Relaxed structures from a DFT study of the gas-phase oxidative addition Rh(C2H4)Cp + HCl → RhH(C2H4)CpCl

They can include metastable forms and fragments. Learned potentials proposed many of the starting structures.

A free molecule (7 C, 1 Cl, 10 H and 1 Rh atoms, singlet), relaxed in ωB97X-D3(BJ):
19
pbc="F F F"
Rh -0.202 0.505 -0.085
C -0.262 0.373 -2.246
H -0.616 1.324 -2.651
H 0.708 0.028 -2.615
C -1.182 -0.524 -1.704
H -2.242 -0.265 -1.66
H -0.933 -1.587 -1.626
C 1.671 0.233 1.01
H 2.586 0.749 0.722
C 0.663 0.728 1.895
H 0.674 1.679 2.424
C -0.348 -0.294 2.02
H -1.264 -0.201 2.603
C 0.005 -1.379 1.199
H -0.567 -2.296 1.062
C 1.235 -1.035 0.523
H 1.778 -1.669 -0.177
Cl -2.087 1.862 0.024
H 0.382 1.769 -0.718

The reactants' complex (7 C, 1 Cl, 10 H and 1 Rh atoms, singlet), relaxed in ωB97X-D3(BJ):
19
pbc="F F F"
Rh 0.022 -0.39 -0.098
C -0.462 -0.08 -2.092
H 0.055 -0.754 -2.787
H -0.391 0.976 -2.377
C -1.605 -0.548 -1.378
H -1.949 -1.579 -1.524
H -2.407 0.151 -1.115
C 1.184 1.402 0.595
H 1.825 1.993 -0.058
C 1.575 0.325 1.408
H 2.585 -0.074 1.506
C 0.411 -0.156 2.132
H 0.413 -0.97 2.856
C -0.697 0.626 1.765
H -1.714 0.534 2.144
C -0.252 1.53 0.726
H -0.866 2.293 0.245
Cl 0.632 -2.693 -0.579
H 1.642 -2.586 -1.368
